Relaxed structures from a DFT study of AlEt3 adsorbed on Si(110), with one H on each top Si atom

They can include metastable forms and reference structures, such as a clean host or a free molecule. Learned potentials proposed many of the starting structures, and made any amorphous part.

A slab (AlC6H39Si60), relaxed in r2SCAN+rVV10 with the first 24 atoms held:
106
Lattice="11.531 0 0 0 10.8715 0 0 0 31" pbc="T T F"
H 0 0.874 5
H 3.844 0.874 5
H 7.687 0.874 5
H 1.922 3.203 5
H 5.766 3.203 5
H 9.609 3.203 5
H 0 6.309 5
H 3.844 6.309 5
H 7.687 6.309 5
H 1.922 8.639 5
H 5.766 8.639 5
H 9.609 8.639 5
Si 0 0 6.214
Si 3.844 0 6.214
Si 7.687 0 6.214
Si 1.922 4.077 6.214
Si 5.766 4.077 6.214
Si 9.609 4.077 6.214
Si 0 5.436 6.214
Si 3.844 5.436 6.214
Si 7.687 5.436 6.214
Si 1.922 9.513 6.214
Si 5.766 9.513 6.214
Si 9.609 9.513 6.214
Si 0 1.36 8.129
Si 3.844 1.36 8.128
Si 7.687 1.36 8.127
Si 1.922 2.718 8.13
Si 5.765 2.718 8.13
Si 9.609 2.718 8.129
Si 0 6.793 8.13
Si 3.844 6.794 8.128
Si 7.687 6.796 8.126
Si 1.922 8.153 8.126
Si 5.765 8.154 8.131
Si 9.61 8.153 8.129
Si 0.001 0.001 10.048
Si 3.843 0.002 10.048
Si 7.688 -0.001 10.044
Si 9.607 4.075 10.049
Si -0.001 5.433 10.049
Si 3.845 5.435 10.047
Si 7.685 5.434 10.041
Si 1.922 9.513 10.042
Si 9.611 9.513 10.048
Si 1.923 4.075 10.052
Si 5.765 4.073 10.052
Si 5.765 9.515 10.052
Si 0 1.358 11.97
Si 3.844 1.357 11.971
Si 7.686 1.354 11.964
Si 1.922 2.718 11.975
Si 5.766 2.719 11.978
Si 9.609 2.716 11.97
Si 0 6.792 11.968
Si 3.843 6.795 11.966
Si 7.689 6.794 11.956
Si 1.92 8.153 11.957
Si 5.766 8.154 11.975
Si 9.61 8.152 11.965
Si 1.924 4.088 13.886
Si 5.772 4.092 13.89
Si 9.613 4.085 13.88
Si 0.002 5.43 13.884
Si 3.846 5.43 13.877
Si 7.697 5.432 13.863
Si 1.909 9.509 13.871
Si 5.762 9.541 13.882
Si 9.609 9.512 13.881
Si 3.825 10.863 13.888
Si 7.699 10.869 13.884
Si 11.527 10.86 13.88
H 7.716 6.337 15.047
H 0 0.859 15.095
H 3.817 0.878 15.09
H 7.718 0.903 15.068
H 1.927 3.214 15.099
H 5.776 3.221 15.106
H 9.604 3.215 15.095
H -0.001 6.306 15.095
H 3.845 6.322 15.077
H 1.892 8.615 15.065
H 5.756 8.63 15.094
H 9.607 8.636 15.094
H 5.922 6.196 16.54
H 5.811 0.796 16.647
H 3.374 9.693 16.689
H 7.704 9.919 16.81
H 2.725 7.212 16.868
H 8.296 7.012 17.172
Al 5.585 8.59 17.371
C 6.149 6.704 17.487
C 3.679 9.065 17.536
C 6.357 0.577 17.57
C 6.921 10.022 17.574
H 7.134 1.342 17.669
C 2.693 7.905 17.713
H 1.657 8.243 17.812
H 7.91 5.434 17.852
C 7.622 6.491 17.858
H 5.503 6.202 18.22
H 5.649 0.727 18.388
H 3.607 9.744 18.399
H 7.454 9.84 18.519
H 2.926 7.316 18.604
H 7.84 6.877 18.857

A slab (AlC6H39Si60), relaxed in r2SCAN+rVV10 with the first 24 atoms held:
106
Lattice="11.531 0 0 0 10.8715 0 0 0 31" pbc="T T F"
H 0 0.874 5
H 3.844 0.874 5
H 7.687 0.874 5
H 1.922 3.203 5
H 5.766 3.203 5
H 9.609 3.203 5
H 0 6.309 5
H 3.844 6.309 5
H 7.687 6.309 5
H 1.922 8.639 5
H 5.766 8.639 5
H 9.609 8.639 5
Si 0 0 6.214
Si 3.844 0 6.214
Si 7.687 0 6.214
Si 1.922 4.077 6.214
Si 5.766 4.077 6.214
Si 9.609 4.077 6.214
Si 0 5.436 6.214
Si 3.844 5.436 6.214
Si 7.687 5.436 6.214
Si 1.922 9.513 6.214
Si 5.766 9.513 6.214
Si 9.609 9.513 6.214
Si 0 1.359 8.131
Si 3.843 1.36 8.128
Si 7.688 1.361 8.128
Si 1.921 2.718 8.129
Si 5.765 2.718 8.129
Si 9.61 2.718 8.131
Si 0 6.795 8.128
Si 3.842 6.794 8.131
Si 7.688 6.795 8.127
Si 1.921 8.155 8.13
Si 5.765 8.153 8.127
Si 9.61 8.154 8.127
Si 3.844 0.005 10.049
Si 7.689 0.006 10.049
Si 5.765 4.074 10.049
Si 0 5.434 10.045
Si 7.688 5.43 10.041
Si 1.922 9.518 10.048
Si 5.766 9.519 10.041
Si 9.61 9.517 10.042
Si 11.53 0.005 10.056
Si 1.919 4.071 10.052
Si 9.611 4.073 10.056
Si 3.841 5.432 10.05
Si 7.684 6.795 11.95
Si 11.524 1.349 11.992
Si 3.845 1.361 11.973
Si 7.69 1.363 11.974
Si 1.918 2.712 11.977
Si 5.767 2.721 11.975
Si 9.611 2.728 11.991
Si 0.003 6.797 11.959
Si 3.844 6.796 11.966
Si 9.607 8.149 11.952
Si 1.924 8.158 11.964
Si 5.765 8.157 11.953
Si 1.925 4.089 13.881
Si 5.769 4.094 13.885
Si 9.61 4.112 13.903
Si 0.012 5.443 13.877
Si 3.846 5.434 13.882
Si 7.682 5.449 13.871
Si 1.929 9.511 13.884
Si 5.761 9.515 13.866
Si 9.595 9.503 13.869
Si 11.526 10.84 13.906
Si 3.844 10.863 13.882
Si 7.683 10.858 13.88
H 11.512 0.843 15.118
H 3.851 0.861 15.098
H 7.697 0.862 15.092
H 1.919 3.221 15.098
H 5.779 3.225 15.102
H 9.605 3.244 15.12
H 0.045 6.34 15.072
H 3.845 6.308 15.095
H 7.657 6.363 15.054
H 1.96 8.621 15.083
H 5.757 8.614 15.056
H 9.556 8.585 15.058
H 9.773 6.133 16.53
H 11.529 8.872 16.53
H 6.389 10.35 16.862
H 9.566 10.467 17.019
H 6.169 7.806 17.109
H 7.461 5.247 17.184
C 9.342 6.31 17.525
C 11.366 9.348 17.502
H 0.481 10.231 17.539
Al 8.653 8.153 17.598
C 9.886 9.683 17.72
H 8.754 4.204 17.764
C 6.72 8.419 17.834
C 6.196 9.859 17.82
C 8.327 5.207 17.851
H 5.117 9.918 17.997
H 10.205 6.239 18.201
H 0.202 8.646 18.254
H 6.684 10.473 18.582
H 9.752 10.146 18.709
H 6.484 7.95 18.802
H 7.939 5.304 18.868
